Crystal record: Na6SPo2 (Immm)

This crystal was derived from Na6SePo2 (Immm; itself a constructed crystal) by replacing Se by S.

Method
We optimised the atoms and lattice with plane-wave r2SCAN in our DFT code, keeping the symmetry. We then ran the hybrid HSE06 (VASP) and TASK (VASP) on the result. For comparison we relaxed it with PBEsol (our DFT code).

Computing times, on virtual CPUs of a shared AMD EPYC server
Method | k-points | One run
r2SCAN (our DFT code) | 5×5×5 | 86 s on 1 CPU
PBEsol (our DFT code) | 5×5×5 | 58 s on 1 CPU
TASK (VASP) | 5×5×5 | not given
HSE06 (VASP) | 3×3×3 | not given
DD-r2SCANH (our DFT code) | 3×3×3 | 74 s on 2 CPUs
One run is the wall time to compute the 9-atom cell from scratch, at fixed geometry with those k-points, plus any analysis of its bands, orbitals and charges, which differs between methods. One run of DD-r2SCANH (our DFT code) leaves out the run for its permittivity.

The formation energy's elemental references include the S8 molecule. Spin-orbit coupling splits the 6p bands of Po by 2 eV or more, so the gaps, masses and densities of states of a method without it are rough. TASK is a meta-GGA for band gaps, whose exchange depends strongly on the kinetic energy density, with LDA correlation.

Structure
The crystal is orthorhombic, Immm (No. 71), with a = 5.053 Å, b = 7.190 Å, c = 15.055 Å. Its sites are Na 4g (0, 0.277, 0), 8l (0, 0.235, 0.3460); S 2c (0, 0, 1/2); Po 4i (0, 0, 0.1649).

Properties
Property | Method and value
Band gap (eV) | r2SCAN gives 1.77, HSE06 gives 1.95, PBEsol gives 1.17, TASK gives 3.55
Formation energy (eV/atom) | r2SCAN gives −1.047, PBEsol gives −0.835
Volume per atom (Å³) | r2SCAN gives 30.39, PBEsol gives 30.10
Mean static permittivity | r2SCAN gives 7.6
Bulk modulus (GPa) | PBEsol gives 21
Harmonic-mean electron mass (m_e) | r2SCAN gives 0.206, PBEsol gives 0.169, TASK gives 0.281
Harmonic-mean hole mass (m_e) | r2SCAN gives 0.94, PBEsol gives 0.89, TASK gives 1.11
Mean electronic permittivity | r2SCAN gives 4.17
Shear modulus (GPa) | PBEsol gives 11
Debye temperature from elasticity (K) | PBEsol gives 184

In r2SCAN the gap is indirect; the valence edge is mainly Po p.

Stability
At 0 K, r2SCAN finds no imaginary vibration at the zone centre.